Relaxed point defects in AlLiV4Mg2O8 (C222)

Each is one defect in a periodic cell, named by the atoms that it adds and removes. Nearby atoms may have rearranged, and its site needn't be the most stable one. Unless it was free, the lattice is the bulk crystal's, which may come from another functional.

One V vacancy (Al6Li6Mg12O48V23, net moment 1.4 μB), relaxed in r2SCAN+U:
95
Lattice="9.0552 -4.1561 0 0 8.3122 6.0446 9.0552 -20.7804 0" pbc="T T T"
O 15.107 -22.752 0.003
Al 15.17 -20.78 0
O 9.057 -18.926 0
O 15.103 -18.809 0.002
O 12.062 -18.596 0.001
Al 11.995 -16.624 0.001
O 12.059 -14.653 0.003
O 9.052 -14.322 0.001
V 12.061 -12.461 0.004
Al 9.05 -12.447 0.001
O 9.053 -10.492 0.001
Al 6.023 -8.312 0
V 9.055 -8.312 0.001
O 6.031 -6.346 0.005
O 3.024 -6.122 0.005
O 9.056 -6.132 0.001
Al 3.032 -4.156 0
V 6.048 -4.164 0.004
Al 9.059 -4.177 0
O 13.73 -20.732 1.349
O 13.435 -16.673 1.349
O 7.364 -8.363 1.34
O 4.662 -8.266 1.347
O 10.746 -8.262 1.34
O 4.392 -4.202 1.347
O 16.405 -20.8 1.419
O 10.759 -16.605 1.418
O 10.42 -12.493 1.375
O 7.688 -12.396 1.366
O 7.689 -4.132 1.375
O 1.365 -0.073 1.365
V 10.547 -18.703 1.491
Mg 10.519 -14.593 1.499
V 13.575 -14.551 1.526
V 7.562 -14.545 1.491
V 10.56 -10.367 1.546
V 7.549 -6.257 1.546
V 4.535 -2.073 1.526
Mg 7.59 -2.032 1.499
Mg 13.582 -18.703 1.55
Mg 7.551 -10.365 1.577
Mg 10.558 -6.259 1.576
Mg 4.527 -6.234 1.567
Li 9.055 -16.625 2.55
O 15.103 -18.632 3.002
V 12.091 -16.621 3.021
Li 15.114 -16.623 3.014
O 9.044 -14.62 2.988
O 15.099 -14.616 3.037
O 12.072 -14.476 3.018
V 9.059 -12.468 3.023
Li 12 -12.467 3.029
O 12.076 -10.459 3.035
V 6.018 -8.309 3.024
V 12.091 -8.315 3.024
O 6.034 -6.165 3.034
Li 6.109 -4.157 3.028
V 9.051 -4.157 3.023
O 6.037 -2.148 3.018
O 3.011 -2.009 3.036
O 9.065 -2.004 2.989
Li 2.996 -0.001 3.015
V 6.019 -0.003 3.021
O 3.008 2.008 3.002
O 9.046 -10.317 3.057
O 9.064 -6.308 3.056
Li 9.055 -8.312 3.499
V 10.56 -14.569 4.5
Mg 13.585 -14.537 4.487
V 13.583 -10.39 4.529
Mg 10.522 -10.344 4.546
Mg 7.588 -6.28 4.546
Mg 4.525 -2.087 4.486
V 7.549 -2.055 4.5
Mg 10.557 -2.053 4.469
V 4.527 2.078 4.509
Mg 7.552 2.053 4.469
V 7.563 -10.391 4.553
O 7.351 -8.292 4.628
O 10.759 -8.332 4.627
V 10.546 -6.233 4.553
O 16.752 -16.697 4.681
O 13.736 -12.513 4.703
O 10.428 -12.444 4.67
O 13.429 -8.267 4.703
O 7.682 -4.18 4.671
O 10.413 -4.083 4.681
O 4.658 -0.05 4.694
O 7.364 0.05 4.705
O 1.691 4.106 4.704
O 4.397 4.205 4.694
V 12.08 -12.476 6.042
V 6.03 -4.148 6.041
O 6.027 -1.967 6.037
O 3.027 6.123 6.037
